Relaxed structures: Pnnm RuSb2(110) on Pm-3m SrTiO3(110)

3 cells of RuSb2(110) on 4 of SrTiO3(110), with [001] along [1-12]; the film is strained by +0.5% and −0.5% in the plane and +0.1% along its normal. The learned potential PET-MAD placed the film on the substrate, for up to three pairs of terminations. DFT then relaxed up to 6 Å on each side of the interface, with the rest of the substrate held and the rest of the film rigid, and the same atoms of each slab alone.

The interface (84 O, 30 Ru, 60 Sb, 28 Sr and 28 Ti atoms), relaxed in r2SCAN+rVV10:
230
Lattice="7.804 5.5182 0 -7.804 5.5182 0 0 0 56" pbc="T T F"
O -5.85 4.438 7.207
O -1.948 4.438 7.207
O 1.954 4.438 7.207
O 5.856 4.438 7.207
O 0.002 2.602 8.113
O -3.9 8.12 8.113
O 0.002 8.12 8.113
O 3.904 8.12 8.113
Ti -1.95 3.034 8.236
Ti 1.952 3.034 8.236
Ti -1.95 8.552 8.236
Ti 1.952 8.552 8.236
Sr 0.002 0.075 8.29
Sr -3.901 5.593 8.29
Sr 0.002 5.593 8.29
Sr 3.903 5.593 8.29
O -5.852 6.721 9.526
O -1.95 6.721 9.526
O 1.952 6.721 9.526
O 5.854 6.721 9.526
O -1.952 3.964 9.786
O 1.95 3.964 9.786
O -1.952 9.482 9.786
O 1.951 9.482 9.786
O -3.902 5.502 11.021
O 0 5.502 11.021
O 3.902 5.502 11.021
Ti -5.851 5.583 11.013
Ti -1.949 5.583 11.013
Ti 1.953 5.583 11.013
Ti 5.855 5.583 11.013
O 0 11.02 11.021
Sr -3.901 2.793 11.06
Sr 0.001 2.793 11.06
Sr 3.903 2.793 11.06
Sr 0.001 8.312 11.06
O -1.951 1.38 12.406
O 1.951 1.38 12.406
O -5.853 4.139 12.406
O -1.951 4.139 12.406
O 1.951 4.139 12.406
O 5.853 4.139 12.406
O -1.951 6.898 12.406
O 1.951 6.898 12.406
Sr 0 0 13.786
O -3.902 2.759 13.786
Ti -1.951 2.759 13.786
O 0 2.759 13.786
Ti 1.951 2.759 13.786
O 3.902 2.759 13.786
Sr -3.902 5.518 13.786
Sr 0 5.518 13.786
Sr 3.902 5.518 13.786
Ti -1.951 8.277 13.786
O 0 8.277 13.786
Ti 1.951 8.277 13.786
O -1.951 1.38 15.165
O 1.951 1.38 15.165
O -5.853 4.139 15.165
O -1.951 4.139 15.165
O 1.951 4.139 15.165
O 5.853 4.139 15.165
O -1.951 6.898 15.165
O 1.951 6.898 15.165
O 0 0 16.545
Sr -3.902 2.759 16.545
Sr 0 2.759 16.545
Sr 3.902 2.759 16.545
Ti -5.853 5.518 16.545
O -3.902 5.518 16.545
Ti -1.951 5.518 16.545
O 0 5.518 16.545
Ti 1.951 5.518 16.545
O 3.902 5.518 16.545
Ti 5.853 5.518 16.545
Sr 0 8.277 16.545
O -1.951 1.38 17.924
O 1.951 1.38 17.924
O -5.853 4.139 17.924
O -1.951 4.139 17.924
O 1.951 4.139 17.924
O 5.853 4.139 17.924
O -1.951 6.898 17.924
O 1.951 6.898 17.924
Sr 0 0 19.304
O -3.902 2.759 19.304
Ti -1.951 2.759 19.304
O 0 2.759 19.304
Ti 1.951 2.759 19.304
O 3.902 2.759 19.304
Sr -3.902 5.518 19.304
Sr 0 5.518 19.304
Sr 3.902 5.518 19.304
Ti -1.951 8.277 19.304
O 0 8.277 19.304
Ti 1.951 8.277 19.304
O -1.966 4.176 20.649
O 1.953 4.168 20.626
O -5.846 4.163 20.654
O 1.972 6.924 20.744
O -1.938 9.659 20.695
O -1.953 1.403 20.751
O 1.966 1.413 20.791
O -1.98 6.928 20.762
Sr 0.02 2.729 22.009
Ti -1.971 5.521 22.044
O -0.003 5.525 22.045
Ti 1.959 5.539 22.043
Ti 5.886 5.538 22.027
Sr -3.913 8.259 22.029
Sr 0.018 8.273 22.03
Sr 3.873 8.286 22.048
Ti -5.857 5.518 22.114
O -3.907 5.468 22.134
O 3.926 5.455 22.078
O -0.004 11 22.051
O 1.906 3.893 23.269
O -1.872 3.96 23.298
O 1.896 9.434 23.311
O -1.93 9.561 23.468
O 1.99 6.644 23.568
O -1.97 6.695 23.637
O 5.912 6.739 23.581
O -5.909 6.639 23.679
Sr 0.023 5.485 24.621
Sr 3.966 5.468 24.648
Ti -1.917 2.821 24.725
O -3.937 8.089 24.729
Ti 1.973 2.875 24.797
O -0.029 8.094 24.828
O 3.921 8.184 24.751
Ti -1.94 8.308 24.766
O 0.03 2.6 24.929
Sr -3.94 5.49 24.924
Ti 1.95 8.403 24.854
Sr 0.007 10.989 24.919
O 2.074 4.424 25.839
O -1.867 4.372 25.891
O -5.847 4.237 25.951
O -2.13 9.339 26.298
Sb 5.403 6.939 27.246
Sb 1.872 5.904 27.337
Sb -1.308 4.676 27.872
Sb 2.535 2.097 28.168
Sb 5.256 3.812 28.357
Sb -0.043 0.354 28.577
Ru 3.79 5.959 29.077
Ru 1.111 4.286 29.218
Ru -2.727 6.832 29.233
Ru -5.416 5.207 29.333
Ru -0.137 8.9 29.346
Ru -1.486 2.462 29.367
Sb 2.316 8.104 29.947
Sb -0.267 6.387 30.135
Sb -3.084 4.421 30.179
Sb 2.782 4.645 31.223
Sb 0.196 2.863 31.296
Sb 5.347 6.511 31.286
Sb -3.362 7.805 31.608
Sb -5.986 6.039 31.672
Sb -0.797 9.702 31.678
Sb -2.878 4.378 32.921
Sb -0.277 6.218 32.921
Sb 2.324 8.057 32.921
Ru -0.434 3.687 33.706
Ru 2.167 5.527 33.706
Ru -4.337 6.447 33.709
Ru 4.769 7.366 33.706
Ru -1.736 8.286 33.709
Ru 0.866 10.126 33.709
Sb -0.592 1.158 34.493
Sb 2.01 2.998 34.493
Sb 4.611 4.837 34.493
Sb -5.314 5.059 35.755
Sb -2.712 6.899 35.755
Sb -0.111 8.738 35.755
Sb -3.658 2.742 36.113
Sb -1.056 4.582 36.113
Sb 1.545 6.421 36.113
Sb -0.579 1.126 37.376
Sb 2.022 2.966 37.376
Sb 4.624 4.805 37.376
Ru -2.037 3.195 38.163
Ru 0.564 5.034 38.163
Ru -5.938 5.954 38.161
Ru 3.165 6.874 38.163
Ru -3.337 7.793 38.161
Ru -0.736 9.632 38.161
Sb -3.495 5.264 38.947
Sb -0.894 7.103 38.947
Sb 1.708 8.943 38.947
Sb -0.413 3.647 40.209
Sb 2.188 5.486 40.209
Sb 4.79 7.325 40.209
Sb 1.243 1.33 40.568
Sb 3.844 3.169 40.568
Sb 6.446 5.008 40.568
Sb -3.482 5.232 41.83
Sb -0.881 7.071 41.83
Sb 1.721 8.911 41.83
Ru -3.639 2.701 42.615
Ru -1.038 4.541 42.615
Ru -7.542 5.461 42.617
Ru 1.564 6.38 42.615
Ru -4.941 7.301 42.617
Ru -2.339 9.14 42.617
Sb -1.195 2.012 43.401
Sb 1.406 3.851 43.401
Sb 4.007 5.691 43.401
Sb -5.888 5.887 44.668
Sb -3.286 7.726 44.668
Sb -0.685 9.566 44.668
Sb -4.239 3.553 45.059
Sb -1.638 5.392 45.059
Sb 0.964 7.232 45.059
Sb -1.131 1.921 46.239
Sb 1.471 3.76 46.239
Sb 4.072 5.6 46.239
Ru 1.296 1.243 47.031
Ru 3.897 3.083 47.031
Ru 6.499 4.922 47.031
Ru -2.613 4.009 47.126
Ru -0.012 5.849 47.126
Ru 2.59 7.688 47.126
Sb -4.075 6.084 47.804
Sb -1.474 7.924 47.804
Sb 1.128 9.763 47.804
Sb -0.495 3.78 48.774
Sb 2.106 5.619 48.774
Sb 4.707 7.459 48.774

The strained slab of Pnnm RuSb2(110) alone (30 Ru and 60 Sb atoms), relaxed in r2SCAN+rVV10:
90
Lattice="7.804 5.5182 0 -7.804 5.5182 0 0 0 35.84" pbc="T T F"
Sb 5.14 6.597 7.079
Sb 1.79 6.426 7.643
Sb -1.103 4.44 7.652
Sb 0.054 0.291 8.511
Sb 2.624 2.201 8.483
Sb 5.298 3.979 8.553
Ru -1.445 2.319 9.211
Ru 1.137 4.281 9.171
Ru 3.769 5.99 9.32
Ru -2.799 6.906 9.256
Ru -0.053 8.836 9.319
Ru -5.356 5.232 9.358
Sb -2.958 4.399 10.04
Sb -0.332 6.332 10.071
Sb 2.367 8.159 10.05
Sb 0.171 2.856 11.237
Sb 2.768 4.629 11.284
Sb 5.404 6.501 11.294
Sb -3.355 7.811 11.644
Sb -5.983 6.045 11.688
Sb -0.739 9.671 11.667
Sb -2.855 4.365 12.92
Sb -0.254 6.204 12.92
Sb 2.347 8.044 12.92
Ru -0.411 3.674 13.705
Ru 2.191 5.513 13.705
Ru -4.314 6.433 13.707
Ru 4.792 7.353 13.705
Ru -1.712 8.273 13.707
Ru 0.889 10.112 13.707
Sb -0.569 1.145 14.491
Sb 2.033 2.984 14.491
Sb 4.634 4.824 14.491
Sb -5.291 5.046 15.753
Sb -2.689 6.885 15.753
Sb -0.088 8.725 15.753
Sb -3.635 2.729 16.112
Sb -1.033 4.568 16.112
Sb 1.568 6.408 16.112
Sb -0.556 1.113 17.374
Sb 2.046 2.952 17.374
Sb 4.647 4.792 17.374
Ru -2.014 3.181 18.162
Ru 0.587 5.021 18.162
Ru -5.915 5.94 18.16
Ru 3.188 6.86 18.162
Ru -3.314 7.779 18.16
Ru -0.712 9.619 18.16
Sb -3.472 5.25 18.946
Sb -0.87 7.09 18.946
Sb 1.731 8.929 18.946
Sb -0.39 3.633 20.208
Sb 2.212 5.472 20.208
Sb 4.813 7.312 20.208
Sb 1.266 1.316 20.567
Sb 3.868 3.155 20.567
Sb 6.469 4.995 20.567
Sb -3.459 5.218 21.829
Sb -0.857 7.058 21.829
Sb 1.744 8.897 21.829
Ru -3.616 2.688 22.614
Ru -1.014 4.527 22.614
Ru -7.519 5.447 22.616
Ru 1.587 6.367 22.614
Ru -4.917 7.287 22.616
Ru -2.316 9.126 22.616
Sb -1.172 1.998 23.4
Sb 1.429 3.838 23.4
Sb 4.031 5.677 23.4
Sb -5.864 5.873 24.667
Sb -3.263 7.713 24.667
Sb -0.662 9.552 24.667
Sb -4.216 3.539 25.058
Sb -1.615 5.379 25.058
Sb 0.987 7.218 25.058
Sb -1.108 1.907 26.238
Sb 1.494 3.747 26.238
Sb 4.095 5.586 26.238
Ru 1.319 1.23 27.03
Ru 3.921 3.069 27.03
Ru 6.522 4.909 27.03
Ru -2.59 3.996 27.125
Ru 0.012 5.835 27.125
Ru 2.613 7.675 27.125
Sb -4.052 6.071 27.803
Sb -1.451 7.91 27.803
Sb 1.151 9.75 27.803
Sb -0.472 3.766 28.772
Sb 2.129 5.606 28.772
Sb 4.73 7.445 28.772
